Relaxed structures from a DFT study of Si on Ga's site next to Si on Ga's site in InGaZnO4 (P2/m); Ga and Zn ordered in rows

They can include metastable forms, forms that only their symmetry keeps from distorting, and reference structures, such as a clean host or a free molecule. Many lattices were held, and may come from another functional. Learned potentials proposed many of the starting structures, and made any amorphous part.

A supercell with the defect (10 Ga, 12 In, 48 O, 2 Si and 12 Zn atoms, charge +2), relaxed in HSE06:
84
Lattice="1.6403 4.7527 -8.5799 1.5974 -6.6892 -8.6074 -9.9304 5.6838 -0.0275" pbc="T T T"
O -5.014 2.827 -16.863
O -1.691 0.838 -15.079
O -6.705 3.761 -14.981
Ga -5.041 2.798 -14.776
Zn -0.061 -0.104 -14.525
O -3.347 -0.091 -12.798
O -5.064 2.803 -12.838
O -6.693 5.659 -12.787
O -1.666 2.824 -12.692
O 1.582 -2.867 -12.567
O -0.011 -0.028 -12.562
In -3.383 3.749 -11.795
In -5.035 0.902 -11.719
In -6.669 3.761 -11.655
In -1.703 0.92 -11.641
In 1.628 0.937 -11.564
In -0.024 -1.909 -11.49
O -3.396 1.867 -10.721
O -4.989 4.706 -10.716
O -0.126 -3.867 -10.592
O -1.74 -0.985 -10.591
O -1.639 4.727 -10.566
O -6.637 7.568 -10.636
O -5.052 -0.959 -10.502
O -6.644 1.863 -10.523
O -0.06 1.93 -10.485
O 1.656 -0.965 -10.445
Si -1.711 4.707 -8.905
Zn -3.347 1.943 -8.758
Zn -4.924 4.693 -8.747
Zn -0.054 -3.877 -8.603
Ga -5.034 -0.991 -8.558
Zn -1.714 -0.97 -8.596
Ga -6.653 1.871 -8.584
Ga -0.098 1.916 -8.555
O -3.085 3.915 -8.563
Zn -6.641 7.56 -8.643
Ga -8.297 4.724 -8.534
Ga -3.349 7.507 -8.542
O -3.428 -2.023 -8.391
O 1.532 0.942 -8.359
O -0.345 3.904 -8.416
O -1.744 6.3 -8.44
O 0.01 -1.907 -8.256
O -8.248 0.934 -8.313
O -5.006 0.929 -8.316
O -6.633 3.761 -8.33
O -1.718 1.001 -8.203
O -4.948 6.576 -8.202
O -0.058 1.952 -6.473
O -0.042 -3.844 -6.387
O -5.058 -1.007 -6.446
O -6.73 1.836 -6.417
O -8.324 4.695 -6.447
O -1.62 -0.891 -6.312
O -4.661 4.623 -6.258
O -6.537 7.586 -6.316
O -3.262 2.228 -6.234
Zn -3.333 -1.944 -6.107
Ga -0.014 -1.924 -6.144
Ga -8.325 0.899 -6.147
Zn -4.994 0.963 -6.1
Ga -1.657 1.021 -6.134
O -1.921 4.613 -6.112
Ga -4.908 6.612 -6.12
Zn -8.295 6.651 -6.059
Zn -6.603 3.765 -6.048
Zn -0.081 3.835 -5.929
Si -3.295 3.821 -5.77
O 0.005 -1.955 -4.2
O -1.683 0.98 -4.201
O -4.922 0.954 -4.111
O -6.573 3.822 -4.058
O -3.366 3.801 -4.109
O -8.298 6.644 -4.066
In -1.636 -0.984 -3.179
In -6.639 1.874 -3.122
In -8.287 4.73 -3.061
In -3.322 1.888 -3.047
In -0.006 1.902 -2.972
In -5.008 4.76 -2.916
O -0.071 -0.047 -2.036
O -4.962 2.795 -1.894
Zn -0.043 0.01 -0.046

A supercell with the defect (10 Ga, 12 In, 48 O, 2 Si and 12 Zn atoms, charge +2), relaxed in PBEsol:
84
Lattice="1.6403 4.7527 -8.5799 1.5974 -6.6892 -8.6074 -9.9304 5.6838 -0.0275" pbc="T T T"
O -5.02 2.823 -16.861
O -1.685 0.839 -15.081
O -6.718 3.752 -14.996
Ga -5.045 2.795 -14.782
Zn -0.061 -0.106 -14.53
O -3.346 -0.092 -12.799
O -5.066 2.804 -12.844
O -6.693 5.659 -12.795
O -1.666 2.82 -12.71
O 1.578 -2.87 -12.577
O -0.01 -0.032 -12.574
In -3.38 3.751 -11.799
In -5.035 0.902 -11.722
In -6.669 3.761 -11.654
In -1.703 0.92 -11.641
In 1.628 0.937 -11.561
In -0.027 -1.912 -11.486
O -3.397 1.871 -10.709
O -4.985 4.708 -10.705
O -0.128 -3.87 -10.572
O -1.741 -0.98 -10.573
O -1.649 4.719 -10.563
O -6.633 7.568 -10.624
O -5.057 -0.956 -10.497
O -6.644 1.863 -10.514
O -0.06 1.931 -10.484
O 1.658 -0.965 -10.439
Si -1.712 4.706 -8.887
Zn -3.347 1.945 -8.753
Zn -4.923 4.693 -8.743
Zn -0.06 -3.878 -8.593
Ga -5.03 -0.988 -8.553
Zn -1.713 -0.967 -8.587
Ga -6.649 1.874 -8.572
Ga -0.093 1.92 -8.551
Zn -6.638 7.561 -8.638
O -3.098 3.908 -8.534
Ga -8.293 4.727 -8.528
Ga -3.344 7.509 -8.539
O -3.417 -2.018 -8.383
O -0.33 3.905 -8.401
O -1.738 6.312 -8.428
O 0.006 -1.91 -8.251
O -8.255 0.93 -8.305
O -4.991 0.937 -8.302
O 1.543 0.95 -8.35
O -6.62 3.771 -8.314
O -1.722 1 -8.203
O -4.953 6.573 -8.202
O -5.054 -1.004 -6.451
O -0.052 1.955 -6.474
O -0.056 -3.851 -6.4
O -6.723 1.84 -6.425
O -8.317 4.699 -6.448
O -1.631 -0.896 -6.319
O -4.675 4.623 -6.274
O -6.548 7.578 -6.325
Ga -8.328 0.896 -6.158
O -3.267 2.215 -6.246
Zn -3.335 -1.947 -6.116
Ga -0.017 -1.926 -6.149
Zn -4.988 0.965 -6.109
Ga -1.661 1.019 -6.137
Zn -6.598 3.769 -6.057
O -1.907 4.62 -6.141
Ga -4.912 6.608 -6.125
Zn -8.298 6.652 -6.065
Zn -0.082 3.835 -5.932
Si -3.293 3.822 -5.788
O 0.01 -1.958 -4.205
O -1.68 0.981 -4.201
O -4.92 0.957 -4.13
O -6.571 3.826 -4.075
O -3.355 3.809 -4.112
O -8.302 6.645 -4.079
In -1.638 -0.984 -3.181
In -6.638 1.874 -3.129
In -8.287 4.73 -3.061
In -3.322 1.887 -3.048
In -0.006 1.901 -2.964
In -5.006 4.76 -2.915
O -0.073 -0.051 -2.02
O -4.964 2.795 -1.894
Zn -0.047 0.006 -0.038

A supercell with the defect (10 Ga, 12 In, 48 O, 2 Si and 12 Zn atoms, charge +2), relaxed in RPBE:
84
Lattice="1.6403 4.7527 -8.5799 1.5974 -6.6892 -8.6074 -9.9304 5.6838 -0.0275" pbc="T T T"
O -5.022 2.823 -16.87
O -1.682 0.839 -15.076
O -6.718 3.752 -14.992
Ga -5.046 2.796 -14.783
Zn -0.056 -0.114 -14.533
O -3.343 -0.098 -12.8
O -5.069 2.806 -12.846
O -6.697 5.659 -12.795
O -1.666 2.817 -12.714
O 1.575 -2.871 -12.579
O -0.006 -0.032 -12.575
In -3.379 3.751 -11.801
In -5.035 0.902 -11.73
In -6.669 3.761 -11.655
In -1.703 0.92 -11.641
In 1.629 0.937 -11.551
In -0.029 -1.912 -11.484
O -3.399 1.872 -10.707
O -4.982 4.709 -10.703
O -0.134 -3.87 -10.567
O -1.741 -0.978 -10.569
O -1.647 4.714 -10.558
O -6.625 7.567 -10.621
O -5.063 -0.95 -10.498
O -6.641 1.863 -10.515
O -0.064 1.938 -10.484
O 1.661 -0.968 -10.436
Si -1.709 4.706 -8.887
Zn -3.352 1.953 -8.749
Zn -4.917 4.684 -8.738
Zn -0.074 -3.883 -8.587
Ga -5.033 -0.987 -8.557
Zn -1.714 -0.966 -8.583
Ga -6.652 1.873 -8.574
Ga -0.094 1.924 -8.553
Zn 1.582 4.75 -8.615
Zn -6.634 7.558 -8.637
O -3.087 3.913 -8.525
Ga -8.292 4.727 -8.526
Ga -3.342 7.505 -8.54
O -3.418 -2.02 -8.397
O 1.542 0.952 -8.361
O -0.333 3.912 -8.392
O -1.733 6.306 -8.423
O 0.005 -1.91 -8.258
O -8.257 0.929 -8.316
O -4.991 0.937 -8.307
O -6.62 3.771 -8.317
O -1.725 1 -8.207
O -4.953 6.569 -8.204
O -0.051 1.958 -6.472
O -0.056 -3.85 -6.396
O -5.052 -1.003 -6.443
O -6.722 1.841 -6.414
O -8.316 4.701 -6.44
O -1.63 -0.894 -6.305
O -3.272 2.222 -6.252
O -4.672 4.615 -6.282
O -6.547 7.577 -6.316
Ga -8.326 0.897 -6.156
Zn -3.334 -1.949 -6.121
Ga -0.014 -1.927 -6.146
Zn -4.975 0.97 -6.115
Ga -1.662 1.023 -6.136
Zn -6.588 3.778 -6.06
O -1.918 4.615 -6.149
Ga -4.91 6.604 -6.124
Zn -8.301 6.656 -6.064
Zn -0.088 3.844 -5.936
Si -3.296 3.821 -5.788
O 0.017 -1.964 -4.204
O -1.678 0.988 -4.201
O -4.914 0.957 -4.135
O -6.566 3.831 -4.078
O -3.357 3.812 -4.118
O -8.309 6.645 -4.08
In -1.637 -0.984 -3.192
In -6.638 1.873 -3.139
In -8.287 4.73 -3.061
In -3.322 1.887 -3.047
In -0.007 1.901 -2.953
In -5.007 4.759 -2.906
O -0.078 -0.057 -2.018
O -4.966 2.788 -1.895

A supercell with the defect (10 Ga, 12 In, 48 O, 2 Si and 12 Zn atoms, charge +2), relaxed in r2SCAN:
84
Lattice="1.6403 4.7527 -8.5799 1.5974 -6.6892 -8.6074 -9.9304 5.6838 -0.0275" pbc="T T T"
O -5.017 2.824 -16.863
O -1.686 0.835 -15.079
O -6.712 3.755 -14.989
Ga -5.045 2.795 -14.782
Zn -0.058 -0.109 -14.531
O -3.346 -0.094 -12.803
O -5.066 2.804 -12.845
O -6.695 5.659 -12.796
O -1.667 2.82 -12.707
O 1.578 -2.868 -12.576
O -0.011 -0.031 -12.571
In -3.381 3.75 -11.797
In -5.035 0.902 -11.721
In -6.669 3.761 -11.654
In -1.704 0.92 -11.641
In 1.627 0.936 -11.56
In -0.027 -1.912 -11.485
O -3.397 1.87 -10.71
O -4.986 4.708 -10.706
O -0.128 -3.87 -10.576
O -1.741 -0.981 -10.575
O -1.641 4.723 -10.565
O -6.634 7.567 -10.627
O -5.056 -0.956 -10.494
O -6.643 1.863 -10.513
O -0.061 1.933 -10.481
O 1.658 -0.965 -10.436
Si -1.709 4.706 -8.9
Zn -3.35 1.947 -8.75
Zn -4.922 4.689 -8.741
Zn -0.062 -3.88 -8.593
Ga -5.032 -0.989 -8.552
Zn -1.714 -0.966 -8.586
Ga -6.652 1.872 -8.573
O -3.087 3.914 -8.554
Zn -6.637 7.558 -8.639
Ga -0.093 1.923 -8.55
Ga -8.293 4.726 -8.527
Ga -3.341 7.507 -8.536
O -3.421 -2.021 -8.387
O 1.538 0.947 -8.354
O -0.339 3.905 -8.406
O -1.74 6.302 -8.432
O 0.009 -1.909 -8.253
O -8.253 0.93 -8.309
O -4.997 0.933 -8.307
O -6.626 3.767 -8.32
O -1.72 1.004 -8.203
O -4.948 6.573 -8.203
O -0.055 1.957 -6.473
O -0.051 -3.848 -6.395
O -5.056 -1.007 -6.449
O -6.726 1.839 -6.42
O -8.32 4.698 -6.447
O -1.625 -0.893 -6.315
O -4.666 4.623 -6.271
O -6.543 7.581 -6.321
Ga -8.328 0.897 -6.155
O -3.264 2.225 -6.244
Zn -3.333 -1.947 -6.115
Ga -0.015 -1.926 -6.15
Zn -4.986 0.964 -6.109
Ga -1.661 1.022 -6.139
Zn -6.597 3.771 -6.056
O -1.918 4.615 -6.123
Ga -4.912 6.607 -6.127
Zn -8.298 6.654 -6.064
Zn -0.084 3.84 -5.934
Si -3.296 3.822 -5.779
O 0.009 -1.958 -4.208
O -1.681 0.984 -4.206
O -4.92 0.956 -4.127
O -6.57 3.826 -4.071
O -3.364 3.806 -4.113
O -8.301 6.645 -4.076
In -1.637 -0.984 -3.186
In -6.639 1.874 -3.128
In -8.288 4.73 -3.061
In -3.323 1.888 -3.049
In -0.006 1.902 -2.967
In -5.008 4.76 -2.91
O -0.075 -0.05 -2.024
O -4.963 2.792 -1.889
Zn -0.047 0.003 -0.039
